Relaxed surfaces of CuTa2S4 (Pmn21)

Miller indices refer to the conventional cell with roughly a = 3.3 Å, b = 5.8 Å, c = 13.2 Å. A slab's termination, or an adsorbate's site, needn't be the most stable one. Unless it was free, the lattice is the bulk crystal's, which may come from another functional.

A (001) slab (2 Cu, 8 S and 4 Ta atoms), relaxed in r2SCAN+rVV10 with the first 7 atoms held:
14
Lattice="3.3435 0 0 0 5.7858 0 0 0 25.676" pbc="T T F"
S 0 2.48 10.635
S 1.672 5.277 10.559
Cu 0 0.51 11.79
S 1.672 3.35 13.886
S 0 0.473 13.965
Ta 0 2.473 15.47
Ta 1.672 5.204 15.462
S 0 2.435 7.458
S 1.672 5.301 7.507
Ta 0 0.555 9.005
Ta 1.672 3.325 9.023
S 0 0.517 17.038
S 1.672 3.299 17.093
Cu 1.672 5.27 18.125
